Relaxed structures from a DFT study of the aqueous oxidation of the Si-Si bond of SiH(SiH3)F-SiH3 (a cluster model of silicon) by peracetic acid; 3 further explicit waters, multistep oxidation

They can include metastable forms and fragments. Learned potentials proposed many of the starting structures.

The reactants' complex (2 C, 1 F, 17 H, 6 O and 3 Si atoms, singlet), relaxed in B3LYP-D4 in a continuum of water:
29
pbc="F F F"
F -3.836 1.048 1.387
Si -2.39 0.455 0.821
Si -2.171 1.319 -1.357
Si -2.542 -1.886 0.977
O 0.069 -0.308 0.168
O 0.452 -1.22 -0.859
C 1.26 -0.65 -1.784
C 1.54 -1.613 -2.896
O 1.663 0.492 -1.708
O 2.459 1.558 2.587
O 1.549 -0.937 2.156
O 1.5 2.54 0.22
H -1.404 1.028 1.769
H -3.504 1.747 -1.862
H -1.63 0.292 -2.282
H -1.266 2.498 -1.369
H -2.258 -2.515 -0.338
H -3.912 -2.288 1.396
H -1.574 -2.41 1.976
H 2.146 1.958 1.736
H 0.899 -1.334 -3.748
H 2.59 -1.506 -3.202
H 1.321 -2.648 -2.607
H 3.423 1.657 2.577
H 1.012 -1.22 2.912
H 0.651 -0.598 0.965
H 1.931 -0.052 2.41
H 1.444 1.773 -0.391
H 0.58 2.819 0.346

The products' complex (2 C, 1 F, 17 H, 6 O and 3 Si atoms, singlet), relaxed in B3LYP-D4 in a continuum of water:
29
pbc="F F F"
F -1.478 -0.407 -3.323
Si -1.397 -0.471 -1.682
Si -2.092 -2.626 -1.07
Si 1.751 -0.604 -1.518
O 0.169 -0.186 -1.32
O 1.6 1.944 0.632
C 0.371 2.374 0.429
C 0.234 3.284 -0.756
O -0.574 2.047 1.148
O 1.981 0.316 2.617
O -1.503 -0.557 1.161
O 0.579 -1.969 2.183
H -2.221 0.674 -1.255
H -2.382 -3.45 -2.275
H -1.015 -3.294 -0.297
H -3.325 -2.561 -0.244
H 2.482 0.538 -2.111
H 2.335 -0.96 -0.207
H 1.838 -1.773 -2.428
H 1.498 -0.543 2.483
H 0.473 2.713 -1.667
H -0.787 3.678 -0.824
H 0.96 4.108 -0.685
H 0.967 -2.489 1.463
H 1.67 1.315 1.431
H -1.195 0.37 1.268
H -2.371 -0.591 1.591
H -0.225 -1.544 1.792
H 1.656 0.663 3.462

An intermediate (2 C, 1 F, 17 H, 6 O and 3 Si atoms, singlet), relaxed in B3LYP-D4 in a continuum of water:
29
pbc="F F F"
F -3.953 0.555 1.325
Si -2.289 0.539 0.792
Si -2.906 1.3 -1.348
Si -2.04 -1.782 1.133
O -0.366 0.714 0.344
O -0.018 -0.196 -0.712
C 0.849 0.312 -1.603
C 1.097 -0.662 -2.716
O 1.347 1.419 -1.508
O 2.309 -1.995 1.996
O 1.516 0.473 2.006
O 3.139 1.916 0.622
H -1.847 1.496 1.844
H -3.681 2.57 -1.236
H -3.81 0.313 -2.006
H -1.776 1.556 -2.281
H -2.372 -2.543 -0.105
H -2.966 -2.274 2.193
H -0.662 -2.18 1.531
H 2.878 -2.189 1.234
H 0.652 -1.643 -2.513
H 0.657 -0.241 -3.634
H 2.182 -0.755 -2.869
H 1.529 -2.561 1.873
H 2.229 1.05 1.554
H 0.693 0.539 1.369
H 1.838 -0.493 1.994
H 2.575 1.919 -0.18
H 3.194 2.843 0.904

A reactant or product on its own (1 F, 7 H, 1 O and 3 Si atoms, singlet), relaxed in B3LYP-D4 in a continuum of water:
12
pbc="F F F"
F 1.116 -1.61 1.452
Si 0.928 -0.083 0.907
Si -1.167 0.686 1.64
O 1.018 -0.137 -0.717
Si 0.349 -0.451 -2.196
H 2.103 0.659 1.412
H -1.212 0.687 3.125
H -2.236 -0.2 1.112
H -1.381 2.068 1.139
H 1.057 0.374 -3.199
H 0.515 -1.89 -2.508
H -1.091 -0.102 -2.168
